Relaxed surfaces of YAl3C3 (Pbca)

Miller indices refer to the conventional cell with roughly a = 6.8 Å, b = 5.9 Å, c = 17.3 Å. A slab's termination, or an adsorbate's site, needn't be the most stable one. Unless it was free, the lattice is the bulk crystal's, which may come from another functional.

A (010) slab (48 Al, 48 C and 16 Y atoms), relaxed in r2SCAN:
112
Lattice="6.8455 0 0 0 17.2692 0 0 0 28.2044" pbc="T T F"
C 2.579 4.314 7.811
C 6.002 4.321 7.811
Al 2.541 2.404 7.968
Al 6.042 2.415 7.968
Al 2.619 6.219 7.968
Al 5.964 6.23 7.968
C 0.869 1.534 8.67
C 4.29 1.658 8.69
Al 4.29 4.2 8.721
Al 0.868 4.434 8.721
C 0.867 6.977 8.69
C 4.292 7.101 8.67
Y 2.601 8.671 9.602
Y 5.983 8.739 9.606
Y 2.56 17.165 9.606
Y 6.024 17.232 9.602
Al 0.916 2.311 10.643
Al 4.338 6.323 10.643
Al 4.249 2.3 10.681
C 0.869 4.313 10.714
C 4.291 4.321 10.714
Al 0.826 6.335 10.681
C 4.275 10.023 10.706
C 0.847 10.392 10.699
C 4.27 15.512 10.699
C 0.853 15.881 10.706
Al 0.831 12.405 10.812
Al 4.254 13.499 10.812
C 2.592 1.514 11.598
C 5.992 1.649 11.605
C 2.57 6.985 11.605
C 6.015 7.12 11.598
Al 2.722 10.908 11.581
C 2.545 12.953 11.565
C 5.967 12.951 11.565
Al 6.144 14.996 11.581
Al 6.003 4.151 11.661
Al 2.58 4.484 11.661
Al 5.809 10.919 11.687
Al 2.387 14.985 11.687
Y 0.865 0.089 12.632
Y 4.287 8.546 12.632
Y 0.855 8.719 12.606
Y 4.278 17.184 12.606
Al 2.671 2.327 13.563
Al 5.919 2.305 13.623
C 2.582 4.32 13.641
C 6.005 4.315 13.641
Al 2.496 6.33 13.623
Al 6.094 6.308 13.563
C 5.969 10.148 13.643
C 2.567 10.397 13.622
Al 2.551 12.657 13.6
Al 5.973 13.247 13.6
C 5.99 15.507 13.622
C 2.546 15.756 13.643
C 4.299 1.513 14.562
C 0.855 1.762 14.582
Al 0.872 4.022 14.605
Al 4.295 4.612 14.605
C 4.278 6.872 14.582
C 0.876 7.121 14.562
Al 4.349 10.94 14.581
Al 0.751 10.961 14.641
C 4.264 12.95 14.563
C 0.841 12.954 14.563
Al 4.174 14.943 14.641
Al 0.927 14.964 14.581
Y 2.567 0.085 15.598
Y 5.99 8.55 15.598
Y 2.558 8.724 15.573
Y 5.981 17.18 15.573
Al 4.459 2.284 16.517
Al 1.036 6.35 16.517
Al 4.265 12.785 16.543
Al 0.843 13.118 16.543
Al 0.701 2.273 16.623
C 0.878 4.319 16.639
C 4.301 4.316 16.639
Al 4.124 6.362 16.623
C 0.83 10.149 16.606
C 4.276 10.284 16.6
C 0.853 15.62 16.6
C 4.253 15.755 16.606
Al 2.592 3.77 17.392
Al 6.015 4.864 17.392
C 5.993 1.388 17.498
C 2.575 1.758 17.505
C 5.998 6.877 17.505
C 2.57 7.246 17.498
Al 6.019 10.934 17.523
C 2.554 12.948 17.491
C 5.977 12.956 17.491
Al 2.596 14.969 17.523
Al 2.507 10.946 17.562
Al 5.93 14.958 17.562
Y 0.822 0.037 18.602
Y 4.285 0.104 18.599
Y 0.863 8.531 18.599
Y 4.244 8.598 18.602
C 2.554 10.168 19.534
C 5.978 10.292 19.515
Al 5.978 12.835 19.483
Al 2.555 13.069 19.483
C 2.556 15.612 19.515
C 5.977 15.735 19.534
Al 0.882 11.039 20.236
Al 4.226 11.05 20.236
Al 0.804 14.854 20.236
Al 4.304 14.865 20.236
C 0.844 12.948 20.393
C 4.267 12.955 20.393

A (001) slab (24 Al, 24 C and 8 Y atoms), relaxed in r2SCAN with the first 24 atoms held:
56
Lattice="5.9246 0 0 0 6.8455 0 0 0 30.7778" pbc="T T F"
Y 1.472 4.278 12.146
Y 4.435 5.991 12.146
Y 1.49 0.855 12.184
Y 4.452 2.568 12.184
C 3.452 4.291 13.704
C 0.489 5.977 13.704
C 3.456 0.847 13.859
C 0.494 2.575 13.859
Al 5.459 0.799 14.479
Al 2.497 2.623 14.479
Al 5.397 4.334 14.493
Al 2.435 5.934 14.493
Al 3.451 0.853 16.285
Al 0.489 2.57 16.285
C 5.427 0.857 16.477
C 2.465 2.566 16.477
C 5.427 4.28 16.487
C 2.465 5.989 16.487
Al 3.451 4.276 16.679
Al 0.489 5.992 16.679
Al 5.397 0.911 18.471
Al 2.435 2.511 18.471
Al 5.459 4.222 18.485
Al 2.497 6.046 18.485
Al 5.433 0.857 7.666
Al 2.471 2.566 7.666
Al 5.433 4.277 7.675
Al 2.471 5.991 7.675
C 3.459 0.856 7.823
C 0.497 2.567 7.823
C 3.456 4.278 7.823
C 0.494 5.99 7.823
Al 3.458 0.862 9.817
Al 0.495 2.56 9.817
Al 3.456 4.272 9.815
Al 0.493 5.996 9.815
C 5.429 4.274 10.637
C 2.466 5.994 10.637
C 5.433 0.861 10.65
C 2.471 2.562 10.65
C 3.457 4.274 19.138
C 0.494 5.995 19.138
C 3.451 0.862 19.286
C 0.489 2.561 19.286
Y 1.494 4.286 20.746
Y 4.457 5.982 20.746
Y 1.46 0.848 20.772
Y 4.422 2.575 20.772
C 5.425 0.858 22.618
C 2.462 2.565 22.618
C 5.429 4.277 22.622
C 2.466 5.991 22.622
Al 3.452 4.282 23.049
Al 0.489 5.986 23.049
Al 3.452 0.851 23.054
Al 0.489 2.571 23.054

A (011) slab (48 Al, 48 C and 16 Y atoms), relaxed in r2SCAN:
112
Lattice="6.8455 0 0 0 18.2572 0 0 0 26.4343" pbc="T T F"
C 5.99 12.522 7.593
C 2.566 13.241 7.845
Al 0.863 4.243 8.149
Al 4.271 4.243 8.146
Al 0.669 13.482 8.063
Al 4.464 13.483 8.06
C 2.567 3.268 8.569
C 5.989 3.299 8.593
C 0.856 6.09 8.647
C 4.278 6.091 8.641
Al 2.567 14.966 8.733
Y 0.871 1.37 8.911
Y 4.261 1.369 8.909
Al 5.991 15.958 8.866
Y 2.567 11.295 9.039
Y 5.99 10.968 9.167
Al 0.856 7.839 9.382
Al 4.278 7.84 9.376
C 0.785 15.13 9.399
C 4.351 15.128 9.392
C 5.99 17.866 9.449
Al 5.988 5.719 9.49
Al 2.569 5.765 9.506
C 2.566 18.074 9.546
Al 1.001 16.962 10.213
Al 4.131 16.958 10.205
C 2.568 8.461 10.267
C 5.989 8.496 10.256
C 0.858 11.842 10.642
C 4.276 11.843 10.645
Al 2.568 3.286 10.659
Al 5.988 3.285 10.673
Al 0.827 14 11.085
Al 4.308 14.011 11.09
C 0.85 2.43 11.424
C 4.283 2.43 11.425
C 2.57 5.156 11.407
C 5.986 5.162 11.407
Y 5.989 0.515 11.828
Y 0.872 9.61 11.806
Y 4.261 9.609 11.796
Al 2.567 12.111 11.838
Y 2.566 0.588 11.878
Al 5.99 12.099 11.853
Al 2.566 7.032 12.021
Al 5.99 7.038 12.009
Al 0.853 4.591 12.242
C 5.992 14.034 12.212
C 2.565 14.053 12.174
C 4.271 16.989 12.231
Al 4.28 4.589 12.259
C 0.863 17.012 12.254
Al 2.557 15.94 12.776
Al 6 15.931 12.763
C 0.855 7.533 13.1
C 4.279 7.527 13.105
C 2.567 10.731 13.329
C 5.991 10.724 13.334
Al 0.845 2.326 13.671
Al 4.288 2.317 13.658
C 5.983 1.245 14.18
C 2.575 1.268 14.204
C 0.853 4.223 14.222
Al 2.565 13.668 14.176
Al 5.993 13.666 14.192
C 4.28 4.204 14.26
Al 0.856 11.219 14.425
Al 4.279 11.225 14.413
Al 4.278 6.146 14.597
Al 0.855 6.159 14.581
Y 2.584 8.648 14.638
Y 5.973 8.647 14.629
Y 0.857 17.742 14.606
Y 4.28 17.67 14.557
C 0.859 13.095 15.028
C 4.276 13.101 15.027
C 2.562 15.827 15.009
C 5.995 15.827 15.01
Al 2.537 4.246 15.344
Al 6.019 4.258 15.349
C 2.569 6.415 15.79
C 5.987 6.415 15.792
Al 0.858 14.973 15.761
Al 4.277 14.972 15.775
Al 2.714 1.299 16.23
Al 5.845 1.295 16.221
C 0.856 9.762 16.178
C 4.277 9.797 16.167
C 4.279 0.183 16.888
Al 0.858 12.538 16.944
Al 4.277 12.492 16.928
C 0.855 0.391 16.985
C 2.494 3.129 17.043
C 6.06 3.127 17.035
Al 2.567 10.417 17.059
Al 5.989 10.419 17.052
Y 0.855 7.289 17.268
Y 4.278 6.963 17.395
Y 2.584 16.889 17.525
Y 5.974 16.888 17.524
Al 0.854 2.299 17.569
Al 4.279 3.291 17.702
C 2.567 12.166 17.794
C 5.99 12.167 17.787
C 0.857 14.959 17.842
C 4.278 14.989 17.865
Al 2.575 14.014 18.288
Al 5.983 14.014 18.285
Al 2.381 4.774 18.374
Al 6.176 4.775 18.371
C 4.279 5.016 18.589
C 0.856 5.735 18.842

A (110) slab (72 Al, 72 C and 24 Y atoms), relaxed in r2SCAN:
168
Lattice="9.0533 0 0 0 17.2692 0 0 0 29.1344" pbc="T T F"
C 0.467 12.948 7.697
Al 0.652 11.042 7.908
Al 0.308 14.856 7.916
C 2.282 9.985 8.166
Al 2.286 13.437 8.158
C 2.237 15.489 8.193
Y 4.106 8.433 8.343
Y 4.141 0.096 8.419
C 6.056 1.842 8.93
Al 6.051 3.89 8.908
C 6.026 7.142 8.883
Al 6.303 11.032 8.937
C 6.229 12.925 8.873
Al 6.313 14.796 9.104
C 7.953 4.318 9.159
C 8.188 10.417 9.178
Al 8.186 12.747 9.17
C 8.092 15.654 9.2
Al 7.652 6.187 9.252
Al 7.934 2.425 9.381
Y 0.947 8.598 9.452
Y 1.024 17.154 9.488
Al 2.901 10.924 9.814
C 2.906 1.361 9.92
C 2.98 12.952 9.926
Al 2.905 4.867 10.043
C 2.912 6.904 9.969
Al 3.035 14.979 10.007
C 4.881 10.287 10.197
C 4.902 15.769 10.213
Al 4.648 2.302 10.334
C 4.732 4.318 10.273
Al 4.941 6.335 10.33
Al 4.877 12.739 10.283
Y 6.808 0.058 10.509
Y 6.813 8.668 10.508
C 8.77 1.543 10.96
Al 8.7 4.56 10.996
C 8.676 6.91 10.975
Al 8.827 10.964 11.075
C 8.789 12.948 11.079
Al 8.717 14.927 11.063
Al 1.618 2.314 11.229
C 1.574 4.334 11.347
C 1.636 10.152 11.385
Al 1.663 13.109 11.41
C 1.647 15.597 11.442
Al 1.557 6.372 11.5
Y 3.556 8.636 11.744
Y 3.561 0.015 11.833
Al 5.547 10.925 12.147
Al 5.538 14.937 12.137
C 5.478 1.733 12.192
Al 5.467 4.089 12.155
C 5.475 7.099 12.173
C 5.52 12.934 12.154
Al 7.479 2.339 12.516
C 7.412 4.327 12.506
Al 7.329 6.327 12.507
C 7.465 10.303 12.533
Al 7.466 12.82 12.538
C 7.449 15.704 12.503
Y 0.334 0.007 12.872
Y 0.303 8.666 12.887
C 2.243 1.739 13.249
Al 2.234 4.038 13.228
Al 2.27 10.935 13.209
C 2.241 7.127 13.265
C 2.293 12.936 13.275
Al 2.295 14.937 13.331
C 4.165 4.323 13.625
Al 4.151 6.313 13.583
C 4.227 10.3 13.617
Al 4.231 12.787 13.646
C 4.224 15.695 13.603
Al 4.202 2.319 13.727
Y 6.164 0.002 13.954
Y 6.137 8.619 13.994
Al 8.142 14.949 14.345
C 8.076 1.56 14.36
Al 8.065 4.492 14.373
C 8.075 6.961 14.371
Al 8.05 10.952 14.442
C 8.101 12.95 14.411
C 0.952 4.319 14.723
Al 1.003 6.318 14.692
Al 0.912 2.32 14.789
C 0.979 10.308 14.764
Al 0.989 12.777 14.761
C 0.977 15.709 14.774
Y 2.916 8.65 15.14
Y 2.889 17.267 15.18
Al 4.851 14.95 15.407
C 4.829 1.574 15.531
Al 4.823 4.482 15.489
C 4.826 6.969 15.517
C 4.888 12.946 15.509
Al 4.902 10.956 15.551
Al 6.758 2.332 15.803
C 6.76 4.334 15.859
Al 6.783 6.334 15.925
C 6.813 10.142 15.869
Al 6.819 13.231 15.906
C 6.81 15.53 15.885
Y 8.751 8.604 16.247
Y 8.719 17.263 16.263
C 1.605 1.565 16.632
Al 1.588 4.449 16.596
C 1.588 6.966 16.601
Al 1.724 10.942 16.627
C 1.641 12.942 16.628
Al 1.574 14.93 16.618
C 3.575 15.536 16.942
Al 3.516 2.332 16.997
C 3.534 4.335 16.981
Al 3.507 6.345 16.987
C 3.578 10.17 16.961
Al 3.586 13.18 16.979
Y 5.492 17.254 17.302
Y 5.497 8.633 17.391
Al 7.496 10.898 17.634
C 7.406 1.673 17.692
Al 7.39 4.161 17.724
C 7.417 7.118 17.75
C 7.479 12.935 17.788
Al 7.435 14.955 17.905
Al 0.336 2.342 18.071
C 0.265 4.322 18.055
Al 0.227 6.306 18.059
Al 0.354 12.709 18.139
C 0.377 10.359 18.16
C 0.283 15.727 18.174
Y 2.241 8.601 18.626
Y 2.245 17.212 18.626
Al 4.112 10.934 18.804
Al 4.405 14.967 18.8
C 4.152 1.5 18.921
Al 4.176 4.53 18.851
C 4.172 6.982 18.937
C 4.322 12.951 18.861
Al 6.019 2.29 19.128
Al 6.149 12.402 19.091
C 6.074 4.317 19.208
C 6.142 10.365 19.165
C 6.147 15.908 19.214
Al 6.152 6.346 19.32
Y 8.029 0.116 19.647
Y 8.107 8.671 19.683
Al 1.119 14.844 19.753
C 0.961 1.615 19.934
Al 1.401 11.082 19.883
Al 2.74 2.473 20.031
Al 0.867 4.522 19.964
C 0.865 6.853 19.957
C 1.1 12.951 19.975
Al 2.75 6.237 20.197
Al 3.002 13.38 20.227
C 2.997 15.427 20.204
C 2.824 4.345 20.261
C 3.027 10.127 20.251
Y 4.912 17.173 20.715
Y 4.947 8.836 20.791
C 6.817 1.781 20.941
Al 6.767 3.833 20.976
C 6.772 7.285 20.968
Al 8.746 2.413 21.218
Al 8.401 6.227 21.227
C 8.587 4.321 21.438
